Relaxed structures: Li2IrCl6

In Li2IrCl6, a fraction x of the Cl atoms was replaced by Br. Every composition used one cell of 9 atoms with 6 of these sites, and the atoms and the lattice relaxed.

Li2IrCl6 (R-3), spin-polarized, relaxed in r2SCAN+D3(BJ) (VASP):
{"group": "R-3", "cell": {"a": 6.139, "c": 16.777}, "sites": [["Cl", "18f", 0.0045, 0.6903, 0.0795], ["Ir", "3a", 0, 0, 0], ["Li", "6c", 0, 0, 0.331]]}

Li2IrCl6 (R-3), spin-polarized, relaxed in rev-vdW-DF2 (VASP):
{"group": "R-3", "cell": {"a": 6.167, "c": 16.757}, "sites": [["Cl", "18f", 0.0048, 0.691, 0.0802], ["Ir", "3a", 0, 0, 0], ["Li", "6c", 0, 0, 0.3309]]}

Li2IrCl6 (R-3), spin-polarized, relaxed in optPBE-vdW (VASP):
{"group": "R-3", "cell": {"a": 6.236, "c": 17.136}, "sites": [["Cl", "18f", 0.0037, 0.3127, 0.0789], ["Ir", "3a", 0, 0, 0], ["Li", "6c", 0, 0, 0.3316]]}

Li2IrBr2Cl4 (P-1), relaxed in optPBE-vdW (VASP) (doubtful: the result may have an error that comes from the set-up or the analysis):
{"group": "P-1", "cell": {"a": 6.315, "b": 6.389, "c": 6.82, "alpha": 62.96, "beta": 63.6, "gamma": 60.39}, "sites": [["Br", "2i", 0.2389, 0.9139, 0.2541], ["Cl", "2i", 0.0834, 0.3785, 0.7699], ["Cl", "2i", 0.3819, 0.7682, 0.7717], ["Ir", "1a", 0, 0, 0], ["Li", "2i", 0.3137, 0.3611, 0.0081]]}

Li2IrBr4Cl2 (P-1), relaxed in rev-vdW-DF2 (VASP) (doubtful: the result may have an error that comes from the set-up or the analysis):
{"group": "P-1", "cell": {"a": 6.388, "b": 6.408, "c": 6.862, "alpha": 62.3, "beta": 89.66, "gamma": 60.42}, "sites": [["Br", "2i", 0.0898, 0.1453, 0.251], ["Br", "2i", 0.2362, 0.1653, 0.75], ["Cl", "2i", 0.3753, 0.5437, 0.2264], ["Ir", "1a", 0, 0, 0], ["Li", "2i", 0.3434, 0.3541, 0.9917]]}

Li2IrBr4Cl2 (P-1), relaxed in optPBE-vdW (VASP) (doubtful: the result may have an error that comes from the set-up or the analysis):
{"group": "P-1", "cell": {"a": 6.474, "b": 6.489, "c": 6.999, "alpha": 62.61, "beta": 89.54, "gamma": 60.28}, "sites": [["Br", "2i", 0.0868, 0.148, 0.2468], ["Br", "2i", 0.2359, 0.1634, 0.7537], ["Cl", "2i", 0.3741, 0.5477, 0.2214], ["Ir", "1a", 0, 0, 0], ["Li", "2i", 0.3442, 0.3528, 0.993]]}

Li2IrBr5Cl (P1), relaxed in rev-vdW-DF2 (VASP) (doubtful: the result may have an error that comes from the set-up or the analysis):
9
Lattice="3.2396 1.8353 5.8622 -3.2232 1.8559 5.8467 0.026 -3.7687 5.8789" pbc="T T T"
Li -0.057 -0.108 5.748
Ir 0.016 -3.747 5.894
Br 1.032 -1.973 7.32
Br -2.2 0.136 7.309
Br 1.195 1.82 7.309
Br -1.181 -1.88 10.279
Br -0.984 1.944 10.267
Cl 2.245 -0.227 10.407
Li 0.129 -0.042 11.698

Li2IrBr5Cl (P1), relaxed in optPBE-vdW (VASP) (doubtful: the result may have an error that comes from the set-up or the analysis):
9
Lattice="3.2831 1.8599 6.0075 -3.2633 1.8755 5.9916 0.0234 -3.8154 6.0251" pbc="T T T"
Li -0.058 -0.111 5.889
Ir 0.013 -3.794 6.044
Br 1.042 -2.006 7.478
Br -2.235 0.133 7.463
Br 1.219 1.851 7.468
Br -0.996 1.974 10.548
Br -1.204 -1.911 10.561
Cl 2.28 -0.226 10.694
Li 0.136 -0.046 11.977

Li2IrBr6 (R-3), relaxed in rev-vdW-DF2 (VASP):
{"group": "R-3", "cell": {"a": 6.532, "c": 17.726}, "sites": [["Br", "18f", 0.0047, 0.6902, 0.0816], ["Ir", "3a", 0, 0, 0], ["Li", "6c", 0, 0, 0.3307]]}

Li2IrBr6 (R-3), relaxed in optPBE-vdW (VASP):
{"group": "R-3", "cell": {"a": 6.617, "c": 18.185}, "sites": [["Br", "18f", 0.0031, 0.6902, 0.0801], ["Ir", "3a", 0, 0, 0], ["Li", "6c", 0, 0, 0.3316]]}
